Relaxed structures from a DFT study of Mg on Ta's site at the 1/2⟨111⟩ edge dislocation in Ta (Im-3m)

They can include metastable forms and reference structures, such as a clean host or a free molecule. Learned potentials proposed many of the starting structures, and made any amorphous part.

The defect in the dipole's cell (MgTa413), relaxed in PBEsol with the first 232 atoms held:
414
Lattice="32.7401 0 0 0.522 27.8847 -2.6796 0 0 8.0389" pbc="T T T"
Ta 25.494 17.116 -1.394
Ta 26.711 21.93 -1.378
Ta 26.803 26.438 -1.357
Ta 23.833 26.528 -1.364
Ta 3.021 26.77 -1.357
Ta 28.187 17.083 -1.33
Ta 30.885 17.22 -1.304
Ta 0.838 17.426 -1.303
Ta 29.965 21.97 -1.281
Ta 33.022 22.151 -1.322
Ta 29.767 26.477 -1.339
Ta 32.755 26.607 -1.344
Ta 24.707 19.549 -0.19
Ta 6.184 5.792 -0.051
Ta 9.29 5.956 -0.074
Ta 5.526 10.532 -0.064
Ta 27.271 0.84 -0.009
Ta 24.329 0.877 -0.025
Ta 30.217 0.892 0.003
Ta 0.45 1.016 0.001
Ta 21.366 0.99 -0.026
Ta 3.452 1.175 -0.011
Ta 24.4 5.441 -0.013
Ta 27.278 5.415 -0.011
Ta 30.16 5.448 -0.01
Ta 0.31 5.53 -0.017
Ta 21.514 5.519 -0.007
Ta 3.221 5.647 -0.031
Ta 18.609 5.633 0.006
Ta 15.654 5.775 0.022
Ta 24.496 10.09 -0.008
Ta 27.282 10.057 -0.012
Ta 30.071 10.093 -0.016
Ta 21.73 10.191 0.004
Ta 32.836 10.195 -0.029
Ta 2.827 10.346 -0.049
Ta 18.999 10.337 0.022
Ta 27.287 14.749 -0.013
Ta 24.538 14.805 -0.042
Ta 30.036 14.803 0.017
Ta 32.749 14.962 0.012
Ta 27.296 19.495 -0.019
Ta 25.784 24.198 -0.024
Ta 28.8 24.193 -0.001
Ta 31.823 24.31 0.005
Ta 2.1 24.481 -0.013
Ta 12.561 5.95 0.053
Ta 32.509 19.768 0.077
Ta 29.882 19.544 0.167
Ta 7.46 8.271 1.176
Ta 10.058 8.4 1.231
Ta 26.304 3.124 1.326
Ta 29.222 3.143 1.336
Ta 23.382 3.18 1.318
Ta 32.152 3.226 1.341
Ta 20.44 3.291 1.316
Ta 2.375 3.358 1.334
Ta 17.459 3.445 1.331
Ta 5.379 3.523 1.317
Ta 14.437 3.62 1.349
Ta 8.407 3.675 1.308
Ta 11.422 3.705 1.332
Ta 26.337 7.727 1.329
Ta 29.168 7.74 1.324
Ta 23.509 7.775 1.338
Ta 31.992 7.807 1.313
Ta 2.052 7.918 1.29
Ta 4.8 8.064 1.252
Ta 26.363 12.407 1.323
Ta 29.122 12.422 1.332
Ta 23.611 12.481 1.321
Ta 31.87 12.525 1.331
Ta 1.853 12.686 1.319
Ta 26.391 17.084 1.301
Ta 24.613 21.978 1.26
Ta 27.791 26.436 1.332
Ta 24.826 26.488 1.315
Ta 30.761 26.514 1.341
Ta 1.018 26.662 1.331
Ta 20.7 7.869 1.353
Ta 17.931 8 1.388
Ta 15.235 8.176 1.435
Ta 29.084 17.113 1.366
Ta 31.781 17.29 1.379
Ta 1.737 17.488 1.371
Ta 27.856 21.93 1.352
Ta 31.011 22.037 1.38
Ta 1.268 22.199 1.351
Ta 12.629 8.385 1.503
Ta 25.575 19.501 2.494
Ta 4.202 5.692 2.644
Ta 7.202 5.856 2.614
Ta 10.363 5.958 2.646
Ta 1.011 10.242 2.645
Ta 3.728 10.404 2.624
Ta 6.424 10.602 2.617
Ta 25.45 14.774 2.645
Ta 23.775 24.265 2.647
Ta 28.251 0.848 2.677
Ta 22.357 0.944 2.652
Ta 25.311 0.855 2.658
Ta 31.204 0.927 2.684
Ta 1.449 1.067 2.677
Ta 4.454 1.229 2.664
Ta 25.359 5.426 2.667
Ta 28.238 5.42 2.67
Ta 22.477 5.488 2.669
Ta 31.122 5.47 2.668
Ta 1.277 5.566 2.659
Ta 19.581 5.592 2.681
Ta 16.645 5.724 2.694
Ta 13.601 5.907 2.734
Ta 25.423 10.071 2.669
Ta 28.213 10.061 2.667
Ta 30.996 10.12 2.661
Ta 22.649 10.151 2.679
Ta 19.905 10.285 2.695
Ta 28.207 14.755 2.678
Ta 30.944 14.846 2.698
Ta 0.909 15.026 2.688
Ta 0.666 19.828 2.743
Ta 26.79 24.183 2.664
Ta 29.805 24.215 2.688
Ta 32.833 24.369 2.678
Ta 28.145 19.488 2.77
Ta 30.743 19.623 2.818
Ta 8.321 8.349 3.827
Ta 5.696 8.124 3.917
Ta 25.653 21.937 3.944
Ta 27.276 3.122 4.009
Ta 21.424 3.248 3.995
Ta 24.357 3.154 4
Ta 30.196 3.165 4.017
Ta 0.395 3.265 4.02
Ta 3.371 3.411 4.008
Ta 18.457 3.39 4.005
Ta 6.389 3.582 3.99
Ta 15.448 3.561 4.022
Ta 9.412 3.696 3.997
Ta 12.428 3.689 4.02
Ta 27.281 7.724 4.008
Ta 0.189 7.84 3.988
Ta 21.633 7.833 4.026
Ta 24.45 7.754 4.015
Ta 30.111 7.757 4.001
Ta 2.975 7.963 3.957
Ta 10.906 8.393 4.021
Ta 24.526 12.447 4
Ta 27.283 12.402 4.006
Ta 30.04 12.447 4.013
Ta 21.789 12.573 4.006
Ta 32.78 12.575 4.008
Ta 2.755 12.745 3.994
Ta 27.288 17.072 4.005
Ta 24.593 17.164 3.961
Ta 32.027 22.1 4.046
Ta 28.777 26.449 4.018
Ta 25.816 26.456 3.996
Ta 22.84 26.574 3.997
Ta 31.755 26.557 4.019
Ta 2.019 26.716 4.007
Ta 18.849 7.953 4.055
Ta 16.126 8.109 4.093
Ta 29.986 17.161 4.052
Ta 32.679 17.36 4.059
Ta 28.924 21.933 4.071
Ta 13.497 8.335 4.184
Ta 26.445 19.487 5.234
Ta 26.291 0.843 5.343
Ta 23.344 0.906 5.332
Ta 20.37 1.039 5.337
Ta 26.318 5.417 5.347
Ta 29.198 5.43 5.35
Ta 23.439 5.462 5.347
Ta 32.085 5.498 5.346
Ta 2.246 5.605 5.333
Ta 5.189 5.74 5.317
Ta 8.249 5.922 5.276
Ta 26.352 10.06 5.348
Ta 29.143 10.073 5.346
Ta 31.918 10.155 5.336
Ta 1.921 10.292 5.318
Ta 4.627 10.466 5.299
Ta 23.631 14.848 5.316
Ta 26.367 14.756 5.335
Ta 24.78 24.224 5.327
Ta 29.233 0.866 5.36
Ta 32.195 0.968 5.363
Ta 2.45 1.121 5.352
Ta 20.549 5.554 5.356
Ta 17.63 5.677 5.368
Ta 14.644 5.837 5.394
Ta 11.507 5.959 5.377
Ta 23.571 10.117 5.355
Ta 20.815 10.236 5.369
Ta 29.124 14.773 5.369
Ta 31.848 14.901 5.376
Ta 1.809 15.088 5.364
Ta 27.793 24.181 5.35
Ta 30.811 24.254 5.37
Ta 1.099 24.425 5.352
Ta 29.014 19.499 5.517
Ta 31.619 19.701 5.46
Ta 9.189 8.391 6.52
Ta 3.892 8.011 6.624
Ta 6.586 8.191 6.572
Ta 25.331 3.135 6.682
Ta 28.249 3.129 6.692
Ta 22.405 3.211 6.675
Ta 31.172 3.193 6.699
Ta 1.382 3.31 6.697
Ta 19.451 3.338 6.679
Ta 4.373 3.466 6.682
Ta 16.456 3.501 6.696
Ta 7.401 3.637 6.664
Ta 10.419 3.708 6.684
Ta 13.432 3.663 6.708
Ta 25.393 7.737 6.691
Ta 28.225 7.728 6.686
Ta 22.569 7.802 6.701
Ta 31.052 7.78 6.677
Ta 1.123 7.877 6.66
Ta 19.771 7.909 6.722
Ta 25.444 12.422 6.681
Ta 28.203 12.407 6.689
Ta 22.698 12.524 6.682
Ta 30.956 12.482 6.692
Ta 0.948 12.629 6.683
Ta 3.656 12.804 6.67
Ta 17.023 8.051 6.76
Ta 14.357 8.252 6.83
Ta 11.758 8.401 6.805
Ta 22.803 17.294 -1.401
Ta 20.107 17.488 -1.391
Ta 17.382 17.652 -1.373
Ta 14.639 17.768 -1.359
Ta 23.57 22.046 -1.4
Ta 20.576 22.209 -1.372
Ta 17.655 22.328 -1.361
Ta 9.01 22.46 -1.35
Ta 20.839 26.682 -1.353
Ta 6.014 26.923 -1.368
Ta 8.977 27.023 -1.367
Ta 11.92 27.051 -1.351
Ta 3.543 17.599 -1.322
Ta 6.286 17.732 -1.338
Ta 9.065 17.811 -1.347
Ta 11.841 17.774 -1.326
Ta 3.223 22.286 -1.337
Ta 6.123 22.395 -1.347
Ta 14.771 22.428 -1.349
Ta 11.874 22.527 -1.322
Ta 17.842 26.845 -1.342
Ta 14.869 26.984 -1.336
Ta 8.219 10.729 -0.056
Ta 22.08 19.774 -0.099
Ta 19.357 19.931 -0.054
Ta 18.372 1.147 -0.013
Ta 6.457 1.333 -0.025
Ta 15.373 1.312 -0.002
Ta 9.432 1.441 -0.022
Ta 12.394 1.433 0
Ta 16.302 10.52 0.037
Ta 13.612 10.719 0.034
Ta 10.916 10.816 -0.007
Ta 21.825 14.964 -0.037
Ta 2.709 15.146 0.001
Ta 19.126 15.147 -0.027
Ta 5.423 15.316 -0.011
Ta 16.42 15.306 -0.006
Ta 8.161 15.444 -0.017
Ta 13.676 15.444 -0.01
Ta 10.917 15.468 -0.001
Ta 2.49 19.928 0.039
Ta 5.279 20.05 0.009
Ta 8.101 20.13 -0.009
Ta 13.775 20.133 0.047
Ta 16.578 20.052 -0.041
Ta 10.924 20.161 -0.028
Ta 22.763 24.323 -0.027
Ta 19.756 24.494 -0.009
Ta 5.074 24.626 -0.024
Ta 16.795 24.645 0.007
Ta 8.011 24.723 -0.022
Ta 13.848 24.728 -0.012
Ta 10.927 24.782 -0.006
Ta 20.884 12.625 1.331
Ta 18.179 12.799 1.345
Ta 4.556 12.865 1.307
Ta 7.261 13.046 1.299
Ta 9.999 13.133 1.318
Ta 12.755 13.115 1.35
Ta 23.696 17.224 1.28
Ta 21.007 17.429 1.282
Ta 18.301 17.599 1.301
Ta 15.549 17.74 1.317
Ta 7.211 17.768 1.336
Ta 10.004 17.831 1.33
Ta 12.785 17.81 1.327
Ta 21.565 22.16 1.302
Ta 4.192 22.324 1.336
Ta 18.628 22.293 1.314
Ta 7.088 22.419 1.328
Ta 15.722 22.395 1.329
Ta 9.981 22.463 1.325
Ta 12.85 22.463 1.329
Ta 21.841 26.627 1.322
Ta 4.022 26.824 1.319
Ta 18.84 26.792 1.333
Ta 15.854 26.944 1.343
Ta 7.007 26.964 1.313
Ta 9.96 27.042 1.32
Ta 12.9 27.031 1.338
Ta 15.478 12.982 1.357
Ta 4.454 17.649 1.351
Ta 9.121 10.777 2.63
Ta 22.728 14.902 2.639
Ta 20.029 15.086 2.649
Ta 22.971 19.709 2.559
Ta 20.274 19.885 2.606
Ta 17.503 20.015 2.648
Ta 11.852 20.16 2.599
Ta 19.373 1.095 2.662
Ta 16.373 1.259 2.674
Ta 7.448 1.378 2.654
Ta 13.385 1.401 2.68
Ta 10.419 1.454 2.665
Ta 17.2 10.455 2.713
Ta 14.51 10.66 2.715
Ta 11.815 10.8 2.696
Ta 3.613 15.206 2.677
Ta 17.327 15.261 2.666
Ta 6.336 15.367 2.666
Ta 14.6 15.386 2.666
Ta 9.079 15.461 2.66
Ta 11.847 15.484 2.679
Ta 3.415 19.971 2.705
Ta 6.216 20.082 2.678
Ta 9.034 20.147 2.682
Ta 14.701 20.108 2.675
Ta 20.754 24.441 2.665
Ta 3.098 24.532 2.662
Ta 17.774 24.593 2.68
Ta 6.058 24.664 2.655
Ta 14.835 24.725 2.67
Ta 8.98 24.752 2.654
Ta 11.91 24.758 2.676
Ta 19.08 12.738 4.021
Ta 5.456 12.93 3.983
Ta 16.379 12.923 4.034
Ta 8.169 13.085 3.982
Ta 10.918 13.135 4.01
Ta 13.666 13.078 4.04
Ta 21.906 17.364 3.959
Ta 2.637 17.545 4.045
Ta 19.21 17.544 3.971
Ta 5.371 17.693 4.024
Ta 13.725 17.743 3.98
Ta 16.476 17.692 3.99
Ta 8.145 17.798 4.012
Ta 10.923 17.829 4.01
Ta 22.559 22.11 3.973
Ta 2.248 22.243 4.027
Ta 19.601 22.255 3.987
Ta 5.163 22.362 4.011
Ta 8.057 22.437 4.007
Ta 16.697 22.369 4
Ta 10.933 22.474 4.006
Ta 13.832 22.504 3.981
Ta 19.841 26.738 4.011
Ta 5.021 26.875 3.995
Ta 16.847 26.895 4.025
Ta 7.993 26.997 3.995
Ta 13.88 27.017 4.024
Ta 10.937 27.051 4.005
Ta 23.847 19.631 5.202
Ta 17.375 1.205 5.35
Ta 5.455 1.285 5.338
Ta 8.443 1.414 5.334
Ta 7.32 10.672 5.3
Ta 10.019 10.805 5.327
Ta 20.926 15.027 5.327
Ta 18.225 15.204 5.339
Ta 7.25 15.409 5.343
Ta 10.007 15.484 5.348
Ta 21.185 19.834 5.274
Ta 18.451 19.974 5.314
Mg 12.811 20.148 5.342
Ta 15.698 20.085 5.33
Ta 21.756 24.384 5.339
Ta 4.088 24.581 5.337
Ta 7.039 24.696 5.336
Ta 9.966 24.753 5.341
Ta 14.379 1.359 5.358
Ta 11.407 1.452 5.354
Ta 18.097 10.395 5.388
Ta 15.405 10.589 5.397
Ta 12.712 10.767 5.39
Ta 4.518 15.262 5.351
Ta 15.505 15.364 5.351
Ta 12.763 15.456 5.355
Ta 1.574 19.88 5.41
Ta 4.344 20.013 5.375
Ta 7.137 20.108 5.357
Ta 9.92 20.161 5.352
Ta 18.76 24.547 5.356
Ta 15.8 24.67 5.36
Ta 12.879 24.754 5.352
Ta 19.981 12.682 6.695
Ta 17.28 12.857 6.707
Ta 6.356 12.99 6.658
Ta 14.577 13.035 6.718
Ta 9.081 13.118 6.665
Ta 11.839 13.128 6.697

The defect in the perfect supercell (MgTa215), relaxed in PBEsol with the first 40 atoms held:
216
Lattice="22.7373 0 0 11.3687 20.8855 4.0194 0 0 8.0389" pbc="T T T"
Ta 14.211 0 0
Ta 15.158 0 2.68
Ta 15.158 9.283 2.68
Ta 9.474 13.924 2.68
Ta 12.316 13.924 2.68
Ta 15.158 13.924 2.68
Ta 18 13.924 2.68
Ta 14.211 2.321 4.019
Ta 14.211 6.962 4.019
Ta 14.211 11.603 4.019
Ta 22.737 16.244 4.019
Ta 25.58 16.244 4.019
Ta 28.422 16.244 4.019
Ta 13.263 0 5.359
Ta 13.263 9.283 5.359
Ta 10.421 13.924 5.359
Ta 13.263 13.924 5.359
Ta 16.106 13.924 5.359
Ta 18.948 13.924 5.359
Ta 24.632 18.565 5.359
Ta 27.474 18.565 5.359
Ta 12.316 11.603 6.699
Ta 15.158 11.603 6.699
Ta 20.843 16.244 6.699
Ta 23.685 16.244 6.699
Ta 26.527 16.244 6.699
Ta 29.369 16.244 6.699
Ta 14.211 9.283 8.039
Ta 11.369 13.924 8.039
Ta 14.211 13.924 8.039
Ta 17.053 13.924 8.039
Ta 25.58 18.565 8.039
Ta 13.263 11.603 9.379
Ta 16.106 11.603 9.379
Ta 21.79 16.244 9.379
Ta 24.632 16.244 9.379
Ta 27.474 16.244 9.379
Ta 30.316 16.244 9.379
Ta 23.685 18.565 10.719
Ta 26.527 18.565 10.719
Ta 5.681 0.004 0.001
Ta 8.528 0 0
Ta 11.369 -0.001 0
Ta 17.053 0 0
Ta 19.895 0.001 0
Ta 4.741 2.314 1.344
Ta 7.572 2.321 1.342
Ta 10.419 2.318 1.341
Ta 13.265 2.32 1.339
Ta 16.104 2.32 1.339
Ta 18.946 2.319 1.342
Ta 21.79 2.32 1.342
Ta 4.739 6.961 1.34
Ta 7.572 6.957 1.339
Ta 10.418 6.963 1.342
Ta 13.265 6.962 1.34
Ta 16.104 6.962 1.339
Ta 18.946 6.965 1.342
Ta 21.79 6.966 1.343
Ta 1.881 2.261 1.368
Ta 24.616 7.016 1.364
Ta 3.786 0.006 2.674
Ta 9.474 0 2.679
Ta 12.315 0 2.679
Ta 18 0 2.679
Ta 20.84 0.002 2.679
Ta 3.809 4.639 2.75
Ta 6.638 4.64 2.672
Ta 9.474 4.64 2.686
Ta 12.318 4.641 2.678
Ta 15.158 4.641 2.68
Ta 18.002 4.643 2.68
Ta 20.847 4.641 2.675
Ta 23.683 4.641 2.659
Ta 6.64 9.288 2.684
Ta 9.475 9.281 2.679
Ta 12.315 9.282 2.679
Ta 18 9.284 2.68
Ta 20.838 9.284 2.68
Ta 23.68 9.298 2.686
Ta 26.526 9.276 2.674
Ta 20.841 13.925 2.68
Ta 23.684 13.925 2.682
Ta 29.369 13.923 2.679
Ta 2.842 2.316 4.021
Ta 5.676 2.325 4.022
Ta 8.526 2.32 4.02
Ta 11.37 2.321 4.019
Ta 17.051 2.321 4.019
Ta 19.896 2.321 4.019
Ta 22.745 2.325 4.018
Ta 5.676 6.957 4.021
Ta 8.525 6.961 4.02
Ta 11.37 6.962 4.02
Ta 17.051 6.962 4.02
Ta 19.896 6.963 4.019
Ta 22.746 6.958 4.018
Ta 25.579 6.967 4.017
Ta 8.526 11.602 4.017
Ta 11.37 11.604 4.02
Ta 17.052 11.605 4.018
Ta 19.894 11.604 4.021
Ta 22.736 11.605 4.019
Ta 25.579 11.601 4.02
Ta 28.419 11.604 4.019
Ta 11.367 16.244 4.02
Ta 14.211 16.242 4.019
Ta 17.053 16.243 4.019
Ta 19.894 16.247 4.02
Ta 31.264 16.245 4.019
Ta 14.21 20.88 4.018
Ta 24.613 4.644 5.29
Ta 1.896 0.006 5.365
Ta 7.584 -0.001 5.359
Ta 10.422 -0.002 5.359
Ta 16.107 0.001 5.36
Ta 18.947 0.001 5.359
Ta 4.738 4.641 5.38
Ta 7.574 4.641 5.364
Ta 10.42 4.64 5.359
Ta 13.264 4.642 5.358
Ta 16.104 4.642 5.36
Ta 18.948 4.642 5.353
Ta 21.784 4.643 5.367
Ta 7.581 9.28 5.36
Ta 10.421 9.282 5.359
Ta 16.107 9.283 5.36
Ta 18.947 9.282 5.36
Ta 21.781 9.29 5.351
Ta 24.635 9.276 5.365
Ta 27.481 9.3 5.351
Ta 7.581 13.925 5.36
Ta 21.79 13.924 5.36
Ta 24.632 13.927 5.361
Ta 27.475 13.924 5.357
Ta 10.42 18.566 5.358
Ta 13.264 18.559 5.356
Ta 16.106 18.561 5.358
Ta 18.948 18.565 5.359
Ta 21.79 18.565 5.359
Ta 30.315 18.563 5.36
Ta 3.806 2.266 6.676
Ta 6.632 2.316 6.697
Ta 9.476 2.317 6.697
Ta 12.318 2.32 6.7
Ta 15.156 2.321 6.698
Ta 18.003 2.32 6.697
Ta 20.85 2.326 6.699
Ta 23.683 2.321 6.699
Ta 6.632 6.963 6.697
Ta 9.476 6.963 6.697
Ta 12.318 6.962 6.699
Ta 15.157 6.963 6.699
Ta 18.003 6.965 6.698
Ta 20.849 6.961 6.697
Ta 23.681 6.968 6.696
Ta 26.54 7.021 6.671
Ta 6.632 11.602 6.7
Ta 9.476 11.605 6.698
Ta 18 11.603 6.7
Ta 20.843 11.603 6.699
Ta 23.684 11.608 6.7
Ta 26.526 11.609 6.702
Ta 9.472 16.243 6.699
Ta 12.315 16.244 6.702
Ta 15.159 16.242 6.697
Ta 18.001 16.244 6.699
Ta 12.309 20.867 6.707
Ta 18.01 20.878 6.707
Ta 0.002 0.005 8.039
Mg 2.842 4.641 8.039
Ta 5.747 4.635 8.039
Ta 8.545 4.64 8.043
Ta 11.369 4.641 8.037
Ta 14.211 4.641 8.039
Ta 17.053 4.642 8.04
Ta 19.877 4.642 8.035
Ta 22.675 4.646 8.039
Ta 5.682 9.277 8.039
Ta 8.526 9.281 8.039
Ta 11.369 9.282 8.038
Ta 17.052 9.283 8.039
Ta 19.893 9.283 8.039
Ta 22.741 9.279 8.038
Ta 25.58 9.287 8.04
Ta 8.527 13.923 8.04
Ta 19.896 13.921 8.038
Ta 22.738 13.925 8.039
Ta 25.579 13.926 8.04
Ta 28.423 13.924 8.038
Ta 11.371 18.564 8.04
Ta 14.212 18.567 8.039
Ta 17.054 18.563 8.039
Ta 19.896 18.564 8.037
Ta 22.738 18.563 8.04
Ta 28.421 18.564 8.038
Ta 31.264 18.566 8.041
Ta 7.58 11.603 9.376
Ta 10.422 11.603 9.379
Ta 18.947 11.605 9.38
Ta 21.789 11.602 9.375
Ta 24.634 11.608 9.376
Ta 27.476 11.606 9.378
Ta 10.421 16.245 9.379
Ta 13.264 16.242 9.379
Ta 16.106 16.243 9.376
Ta 18.949 16.243 9.378
Ta 16.111 20.87 9.372
Ta 33.15 20.88 9.374
Ta 26.526 13.925 10.718
Ta 12.315 18.562 10.719
Ta 15.157 18.559 10.722
Ta 18.001 18.566 10.722
Ta 20.844 18.563 10.718
Ta 29.369 18.565 10.719
Ta 32.21 18.564 10.721
